Relaxed surfaces of Y3Pd4 (R-3)

Miller indices refer to the conventional cell with roughly a = 13.1 Å, c = 5.7 Å. A slab's termination, or an adsorbate's site, needn't be the most stable one. Unless it was free, the lattice is the bulk crystal's, which may come from another functional.

A (14-50) slab (40 Pd and 30 Y atoms), relaxed in r2SCAN:
70
Lattice="5.7248 0 0 1.9083 20.1709 0 0 0 26.0031" pbc="T T F"
Pd 3.264 5.273 7.789
Y 4.389 11.733 7.833
Y 6.85 14.443 7.863
Pd 5.932 8.876 7.976
Pd 1.963 20.054 8.036
Y 4.433 2.359 8.075
Pd 1.594 3.053 8.145
Y 3.423 17.606 8.085
Pd 4.835 20.097 8.105
Y 3.151 8.331 8.167
Pd 6.211 17.286 8.179
Y 6.036 5.808 8.29
Pd 1.606 11.424 8.302
Pd 3.972 14.592 8.385
Pd 2.22 16.067 10.137
Y 1.375 1.211 10.245
Pd 5.438 12.805 10.155
Pd 1.781 7.255 10.347
Pd 3.551 10.415 10.343
Y 6.315 19.041 10.33
Pd 4.697 7.337 10.359
Pd 5.977 3.879 10.508
Y 3.204 4.712 10.482
Y 6.345 9.865 10.488
Y 2.512 13.121 10.747
Y 5.158 15.731 10.788
Pd 4.126 1.725 10.943
Pd 3.54 18.511 10.935
Pd 2.226 3.108 12.617
Y 6.214 5.939 12.627
Y 3.229 8.431 12.621
Pd 7.36 19.973 12.772
Pd 2.242 11.101 12.935
Y 5.189 11.882 13.008
Pd 3.817 14.408 13.002
Pd 6.679 14.408 13.002
Y 2.445 16.934 12.995
Pd 5.391 17.715 13.069
Pd 5.998 8.843 13.231
Y 2.495 0.214 13.382
Y 5.235 2.705 13.376
Pd 3.499 5.537 13.386
Pd 1.598 6.919 15.06
Pd 4.093 10.304 15.068
Y 2.475 13.084 15.215
Y 5.121 15.695 15.256
Y 2.52 3.933 15.521
Pd 5.473 4.765 15.495
Y 7.013 18.951 15.515
Pd 1.028 1.307 15.644
Pd 3.944 1.39 15.656
Y 1.319 9.775 15.673
Pd 4.082 18.4 15.661
Y 4.35 7.434 15.758
Pd 2.195 16.01 15.848
Pd 5.414 12.749 15.866
Pd 3.661 14.224 17.618
Y 5.413 2.836 17.713
Pd 6.027 17.392 17.701
Y 2.573 0.313 17.836
Pd 1.423 11.53 17.825
Pd 4.131 5.591 17.858
Y 1.292 6.286 17.928
Pd 2.798 8.719 17.899
Y 4.21 11.21 17.918
Pd 5.671 8.762 17.967
Pd 7.426 19.939 18.027
Y 6.507 14.373 18.14
Pd 2.461 3.372 18.214
Y 3.244 17.082 18.171

A (10-10) slab (24 Pd and 18 Y atoms), relaxed in r2SCAN:
42
Lattice="5.7248 0 0 0 13.205 0 0 0 26.6745" pbc="T T F"
Y 4.145 11.501 7.934
Pd 1.366 11.586 8.343
Y 0.867 1.19 8.356
Pd 3.721 0.991 8.921
Pd 0.517 4.012 9.044
Y 3.45 4.14 9.131
Pd 1.96 6.541 9.462
Pd 4.869 6.656 9.551
Y 0.802 9.127 9.822
Pd 3.713 9.767 10.131
Pd 5.267 12.247 10.381
Pd 2.073 2.311 10.836
Y 2.388 12.408 10.962
Y 5.052 1.777 11.467
Y 0.565 5.072 11.57
Y 3.301 7.364 11.827
Pd 3.512 4.446 12.104
Pd 0.32 7.788 12.498
Pd 2.251 9.927 12.619
Y 5.211 10.678 12.817
Pd 0.954 0 13.337
Pd 3.817 0 13.337
Y 2.422 2.527 13.858
Pd 5.382 3.278 14.055
Pd 1.588 5.417 14.176
Pd 4.121 8.759 14.571
Y 4.332 5.841 14.848
Y 1.344 8.133 15.104
Y 2.581 11.428 15.207
Y 5.245 0.797 15.713
Pd 5.56 10.894 15.839
Pd 2.366 0.958 16.293
Pd 3.92 3.438 16.544
Y 1.107 4.077 16.853
Pd 2.764 6.549 17.124
Pd 5.673 6.664 17.212
Y 4.183 9.065 17.544
Pd 1.391 9.193 17.63
Pd 3.912 12.214 17.754
Pd 0.542 1.619 18.332
Y 1.042 12.015 18.319
Y 3.488 1.704 18.741

A (11-20) slab (16 Pd and 12 Y atoms), relaxed in r2SCAN:
28
Lattice="5.7248 0 0 1.9083 7.6239 0 0 0 28.3621" pbc="T T F"
Pd 2.523 4.277 7.775
Y 5.367 4.153 8.578
Pd 5.253 1.179 8.908
Y 2.36 1.929 9.276
Y 2.52 6.163 9.854
Pd 5.41 6.81 9.898
Pd 3.8 3.845 10.964
Pd 0.988 3.903 11.07
Y 5.17 1.411 11.676
Pd 2.215 0.769 11.947
Y 5.116 5.795 12.579
Pd 2.202 6.243 12.877
Y 2.536 3.343 13.501
Pd 5.444 3.217 14.129
Pd 4.098 0.595 14.233
Y 1.28 0.469 14.861
Pd 3.523 5.192 15.485
Y 6.334 5.641 15.783
Pd 1.601 3.043 16.415
Y 4.371 2.401 16.686
Pd 4.737 7.533 17.292
Pd 1.925 7.591 17.398
Pd 6.039 4.626 18.464
Y 3.205 5.273 18.508
Y 1.457 1.883 19.086
Pd 4.288 2.633 19.454
Y 6.083 7.283 19.784
Pd 3.202 7.159 20.587

A (4-3-11) slab (64 Pd and 48 Y atoms), relaxed in r2SCAN:
112
Lattice="12.2132 0 0 1.2042 17.0091 0 0 0 26.3975" pbc="T T F"
Pd 11.174 15.831 8.08
Pd 5.28 5.019 8.459
Pd 5.92 13.563 8.483
Pd 7.095 0.708 8.614
Y 0.759 2.588 8.569
Y 1.419 11.093 8.575
Pd 7.728 9.226 8.66
Pd 10.056 4.067 8.845
Pd 10.732 12.58 8.816
Y 3.326 7.151 8.86
Y 5.33 10.74 8.914
Y 3.897 15.62 8.916
Y 4.665 2.192 8.954
Y 8.632 14.888 9.027
Pd 1.302 16.953 9.026
Y 7.912 6.378 9.065
Pd 0.76 8.472 9.133
Y 9.695 1.302 9.379
Pd 2.679 4.383 9.373
Y 10.375 9.789 9.362
Pd 7.357 3.404 9.518
Pd 8.015 11.91 9.521
Pd 3.342 12.844 9.458
Y 12.071 5.821 9.667
Y 12.721 14.245 9.79
Pd 5.673 7.929 10.028
Pd 6.297 16.364 9.983
Pd 2.38 1.099 10.336
Pd 3.076 9.622 10.326
Pd 11.56 3.006 11.023
Pd 9.942 7.399 10.955
Pd 12.178 11.477 11.044
Pd 10.552 15.884 11.009
Y 5.24 4.963 11.178
Y 5.896 13.447 11.198
Pd 2.237 6.349 11.441
Y 7.021 0.986 11.522
Y 7.68 9.489 11.53
Pd 2.843 14.799 11.53
Y 9.063 4.292 11.623
Y 9.699 12.784 11.629
Pd 4.466 2.23 11.835
Pd 5.141 10.733 11.826
Y 12.118 0.195 11.856
Y 12.732 8.705 11.898
Y 1.935 3.574 12.069
Pd 7.323 6.681 12.094
Y 2.562 12.026 12.139
Pd 7.942 15.187 12.106
Pd 11.754 5.583 12.415
Pd 9.662 1.461 12.535
Pd 12.334 14.04 12.54
Y 4.291 8.051 12.578
Pd 10.289 9.956 12.584
Y 4.907 16.524 12.554
Pd 6.677 3.388 13.181
Pd 7.343 11.874 13.217
Pd 3.73 5.306 13.814
Y 9.728 7.211 13.82
Y 10.316 15.747 13.843
Pd 1.685 1.222 13.858
Pd 4.358 13.801 13.863
Pd 2.265 9.679 13.982
Pd 6.078 0.075 14.291
Y 11.457 3.236 14.259
Pd 6.697 8.581 14.304
Y 12.084 11.688 14.329
Y 1.287 6.557 14.5
Y 1.901 15.067 14.541
Pd 8.879 4.529 14.571
Pd 9.554 13.032 14.563
Y 4.321 2.478 14.768
Y 4.957 10.97 14.774
Pd 11.176 0.463 14.868
Y 6.339 5.773 14.867
Y 6.998 14.276 14.876
Pd 11.783 8.913 14.957
Y 8.123 1.815 15.2
Y 8.779 10.299 15.219
Pd 1.841 3.785 15.354
Pd 4.077 7.863 15.442
Pd 2.46 12.256 15.375
Pd 4.672 16.387 15.388
Pd 10.943 5.64 16.072
Pd 11.639 14.163 16.062
Pd 8.346 7.333 16.37
Pd 8.926 15.907 16.414
Y 1.299 1.017 16.608
Y 1.948 9.441 16.731
Pd 10.677 2.418 16.94
Pd 6.004 3.352 16.877
Pd 6.662 11.858 16.879
Y 3.645 5.473 17.035
Pd 11.34 10.879 17.025
Y 4.324 13.96 17.019
Pd 1.047 6.79 17.265
Y 6.107 8.884 17.333
Y 5.388 0.374 17.371
Y 9.354 13.07 17.444
Pd 1.709 15.318 17.371
Y 8.69 4.522 17.483
Y 10.694 8.111 17.537
Y 11.327 16.651 17.481
Pd 3.288 2.682 17.581
Pd 3.963 11.195 17.553
Pd 6.291 6.036 17.737
Y 0.387 4.169 17.822
Y 1.047 12.674 17.829
Pd 6.924 14.554 17.784
Pd 8.1 1.699 17.914
Pd 8.739 10.243 17.939
Pd 4.05 16.44 18.318

A (3-2-12) slab (40 Pd and 30 Y atoms), relaxed in r2SCAN:
70
Lattice="8.5258 0 0 2.5627 14.1625 0 0 0 25.816" pbc="T T F"
Pd 3.142 2.291 7.688
Y 2.402 11.167 7.835
Y 5.697 0.74 7.89
Y 7.726 8.882 8.019
Pd 5.592 3.639 8.157
Y 3.129 5.462 8.195
Pd 1.976 8.17 8.191
Pd 5.485 10.785 8.326
Pd 10.878 14.111 8.278
Y 8.894 2.799 8.442
Pd 8.74 5.959 8.431
Pd 5.756 6.712 8.369
Pd 8.078 12.015 8.494
Y 5.078 13.602 8.782
Y 4.192 8.693 9.949
Pd 9.586 10.088 10.057
Y 6.783 5.013 10.248
Pd 6.7 1.922 10.303
Y 3.785 2.682 10.333
Pd 3.709 11.497 10.422
Pd 1.107 1.049 10.649
Pd 1.382 4.365 10.587
Pd 6.951 8.002 10.559
Pd 7.144 13.998 10.64
Y 9.871 13.193 10.655
Pd 3.949 5.878 10.892
Y 9.672 7.216 10.894
Y 6.893 10.908 10.88
Pd 5.557 3.898 12.494
Y 8.332 2.66 12.582
Y 4.859 13.162 12.558
Pd 8.166 5.494 12.796
Pd 4.716 10.083 12.754
Y 1.96 10.57 12.766
Pd 2.563 1.85 12.908
Pd 8.107 8.932 12.908
Pd 8.048 12.37 13.02
Y 5.728 7.293 13.05
Pd 2.972 7.78 13.062
Y 5.319 1.041 13.234
Y 2.829 4.701 13.258
Pd 10.657 13.965 13.322
Y 9.321 6.955 14.936
Y 6.542 10.647 14.922
Pd 3.739 11.985 14.924
Pd 4.018 2.652 15.167
Pd 9.07 3.865 15.176
Y 6.343 4.67 15.161
Pd 6.306 13.498 15.229
Pd 9.263 9.862 15.257
Pd 3.979 6.366 15.394
Y 1.34 1.019 15.483
Pd 6.951 1.779 15.513
Y 9.431 12.851 15.568
Pd 6.628 7.775 15.759
Y 3.496 9.17 15.867
Y 2.61 4.261 17.034
Pd 8.136 5.848 17.322
Y 4.757 0.902 17.374
Pd 10.458 11.151 17.447
Pd 7.474 11.904 17.385
Pd 5.336 3.753 17.538
Pd 2.203 7.078 17.49
Pd 5.712 9.693 17.625
Y 4.559 12.401 17.621
Pd 8.059 0.062 17.659
Y 8.488 8.982 17.797
Y 7.954 2.961 17.926
Y 5.286 6.697 17.981
Pd 1.983 1.41 18.128

A (41-50) slab (40 Pd and 30 Y atoms), relaxed in r2SCAN:
70
Lattice="5.7248 0 0 -1.9083 20.1709 0 0 0 27.6778" pbc="T T F"
Pd 2.398 17.749 8.101
Y 2.202 4.853 8.209
Y -0.363 18.131 8.206
Pd 1.287 12.69 8.459
Pd 5.15 5.044 8.617
Y 4.131 13.018 8.562
Pd 0.143 0.17 8.958
Pd 3.008 0.223 9.047
Y 4.574 7.751 9.019
Pd 4.083 15.803 9.328
Pd 1.718 7.345 9.577
Y 1.276 15.193 9.703
Y 4.616 2.474 9.83
Pd 4.313 10.458 10.04
Pd 1.774 2.799 10.068
Y 1.485 10.427 10.12
Y 2.497 18.386 10.662
Pd 3.301 5.22 10.761
Pd -0.049 12.887 11.006
Pd 2.782 12.928 11.056
Pd -0.27 17.608 11.073
Y 0.437 5.395 11.358
Y 1.419 0.325 11.504
Pd 0.085 8.471 11.649
Pd 4.171 0.61 12.246
Y 3.101 7.789 12.207
Y -1.394 15.251 12.202
Pd 1.612 16.083 12.573
Pd 0.375 2.723 12.691
Y 4.33 11.044 12.819
Y 3.302 3.352 13.012
Pd 1.558 10.398 13.172
Pd 3.573 18.227 13.212
Y 1.311 13.351 13.618
Pd 1.908 5.763 13.839
Pd 4.771 5.763 13.839
Y 0.597 18.346 14.06
Pd 2.258 1.128 14.506
Pd 4.06 13.47 14.466
Y 0.514 8.174 14.666
Y 5.211 0.483 14.859
Pd 3.442 8.803 14.987
Pd 0.296 15.614 15.104
Pd -0.354 10.916 15.431
Y 0.715 3.737 15.471
Y 3.302 16.446 15.475
Pd 3.731 3.055 16.028
Y 2.397 11.202 16.174
Y 3.38 6.131 16.32
Pd 2.179 14.089 16.605
Pd -0.874 18.77 16.622
Pd 1.957 18.81 16.672
Pd 0.515 6.306 16.917
Y -0.588 13.312 17.016
Y 2.332 1.099 17.557
Pd 5.228 1.068 17.637
Pd 2.043 8.727 17.61
Y -0.799 9.052 17.847
Y 0.632 16.504 17.975
Pd 2.098 4.182 18.101
Pd 3.55 15.894 18.35
Pd 0.809 11.303 18.631
Y 4.968 3.775 18.659
Pd 3.673 11.356 18.719
Pd 4.392 6.482 19.061
Y 3.502 18.679 19.116
Pd 0.621 19.008 19.219
Y 1.615 6.674 19.469
Y 2.271 13.566 19.471
Pd -0.489 13.948 19.577
